Relaxed crystal structures

KAlSi2S6 (P1), relaxed in r2SCAN:
{"group": "P1", "cell": {"a": 6.292, "b": 6.343, "c": 6.143, "alpha": 98.02, "beta": 100.79, "gamma": 101.71}, "sites": [["K", "1a", 0, 0, 0], ["Al", "1a", 0.2079, 0.6068, 0.476], ["Si", "1a", 0.462, 0.1895, 0.6346], ["Si", "1a", 0.6176, 0.4625, 0.2101], ["S", "1a", 0.156, 0.2803, 0.5889], ["S", "1a", 0.582, 0.1566, 0.3287], ["S", "1a", 0.3179, 0.5642, 0.1503], ["S", "1a", 0.4313, 0.8857, 0.7451], ["S", "1a", 0.7247, 0.4092, 0.8959], ["S", "1a", 0.883, 0.7137, 0.4146]]}

KSi3AsS5 (P1), relaxed in r2SCAN:
{"group": "P1", "cell": {"a": 6.183, "b": 6.302, "c": 6.367, "alpha": 101.77, "beta": 99.81, "gamma": 99.99}, "sites": [["K", "1a", 0, 0, 0], ["Si", "1a", 0.2045, 0.6236, 0.4582], ["Si", "1a", 0.4693, 0.2074, 0.6018], ["Si", "1a", 0.6205, 0.4496, 0.1968], ["S", "1a", 0.1629, 0.3341, 0.5852], ["As", "1a", 0.5802, 0.1173, 0.2809], ["S", "1a", 0.3145, 0.5781, 0.1569], ["S", "1a", 0.4019, 0.9011, 0.7164], ["S", "1a", 0.7203, 0.4218, 0.8824], ["S", "1a", 0.8911, 0.7262, 0.4016]]}

KSi3AsSe5 (P1), relaxed in r2SCAN:
{"group": "P1", "cell": {"a": 6.564, "b": 6.49, "c": 6.603, "alpha": 100.41, "beta": 100.12, "gamma": 99.9}, "sites": [["K", "1a", 0, 0, 0], ["Si", "1a", 0.2004, 0.6135, 0.4539], ["Si", "1a", 0.4778, 0.2122, 0.6193], ["Si", "1a", 0.6243, 0.4545, 0.1788], ["Se", "1a", 0.1475, 0.2989, 0.5647], ["Se", "1a", 0.5731, 0.1417, 0.297], ["Se", "1a", 0.31, 0.5759, 0.1426], ["Se", "1a", 0.4165, 0.8837, 0.719], ["As", "1a", 0.7523, 0.425, 0.8764], ["Se", "1a", 0.8854, 0.7253, 0.4138]]}

K2Si4S9 (P1), relaxed in r2SCAN:
{"group": "P1", "cell": {"a": 6.17, "b": 7.928, "c": 8.061, "alpha": 107.6, "beta": 83.85, "gamma": 73.82}, "sites": [["K", "1a", 0.985, 0.978, 0.971], ["K", "1a", 0.2614, 0.2696, 0.3512], ["Si", "1a", 0.4804, 0.6311, 0.2259], ["Si", "1a", 0.5958, 0.941, 0.5784], ["Si", "1a", 0.6952, 0.5938, 0.8007], ["Si", "1a", 0.2615, 0.4049, 0.8783], ["S", "1a", 0.5854, 0.7858, 0.0651], ["S", "1a", 0.1619, 0.5904, 0.1462], ["S", "1a", 0.7067, 0.3952, 0.2297], ["S", "1a", 0.756, 0.0495, 0.4303], ["S", "1a", 0.3173, 0.8565, 0.48], ["S", "1a", 0.8407, 0.7123, 0.6323], ["S", "1a", 0.4126, 0.5179, 0.7045], ["S", "1a", 0.9749, 0.3452, 0.7694], ["S", "1a", 0.4498, 0.1268, 0.8608]]}

KSi2BS6 (P1), relaxed in r2SCAN:
{"group": "P1", "cell": {"a": 6.02, "b": 5.991, "c": 6.154, "alpha": 102.51, "beta": 99.73, "gamma": 98.51}, "sites": [["K", "1a", 0, 0, 0], ["B", "1a", 0.2, 0.6367, 0.4601], ["Si", "1a", 0.4502, 0.2148, 0.6115], ["Si", "1a", 0.6196, 0.4858, 0.2127], ["S", "1a", 0.152, 0.3582, 0.5695], ["S", "1a", 0.5833, 0.1615, 0.3063], ["S", "1a", 0.2998, 0.5959, 0.1759], ["S", "1a", 0.3961, 0.8907, 0.7028], ["S", "1a", 0.7225, 0.4247, 0.8891], ["S", "1a", 0.9048, 0.7416, 0.4233]]}

KSi3AsSe5 (Cm), relaxed in r2SCAN:
{"group": "Cm", "cell": {"a": 6.463, "b": 11.454, "c": 8.632, "beta": 107.19}, "sites": [["K", "2a", 0.562, 0, 0.687], ["As", "2a", -0.0209, 0, 0.0449], ["Si", "2a", 0.1008, 0, 0.3465], ["Si", "4b", 0.2041, 0.1672, 0.0993], ["Se", "4b", 0.3054, 0.1711, 0.3719], ["Se", "2a", 0.9701, 0, 0.5501], ["Se", "4b", 0.9752, 0.3205, 0.9783]]}

KSi2BS6 (P1), relaxed in r2SCAN:
{"group": "P1", "cell": {"a": 5.891, "b": 6.015, "c": 9.091, "alpha": 81.71, "beta": 83.82, "gamma": 119.13}, "sites": [["K", "1a", 0.381, 0.07, 0.696], ["B", "1a", 0.8379, 0.8155, 0.4728], ["Si", "1a", 0.1858, 0.2589, 0.1467], ["Si", "1a", 0.8647, 0.6185, 0.1446], ["S", "1a", -0.0646, -0.013, 0.0257], ["S", "1a", 0.2247, 0.6282, 0.0586], ["S", "1a", 0.5672, 0.3096, 0.0645], ["S", "1a", 0.0511, 0.1655, 0.3848], ["S", "1a", 0.7394, 0.5375, 0.382], ["S", "1a", 0.716, 0.7336, 0.6689]]}

KSi2BS6 (C2), relaxed in r2SCAN:
{"group": "C2", "cell": {"a": 14.059, "b": 4.688, "c": 7.469, "beta": 106.72}, "sites": [["K", "2b", 0, 0.75, 0.5], ["B", "2a", 0, 0.0187, 0], ["Si", "4c", 0.1628, 0.5193, 0.0029], ["S", "4c", 0.9489, 0.2512, 0.1714], ["S", "4c", 0.1041, 0.7941, 0.172], ["S", "4c", 0.2784, 0.2629, 0.1877]]}
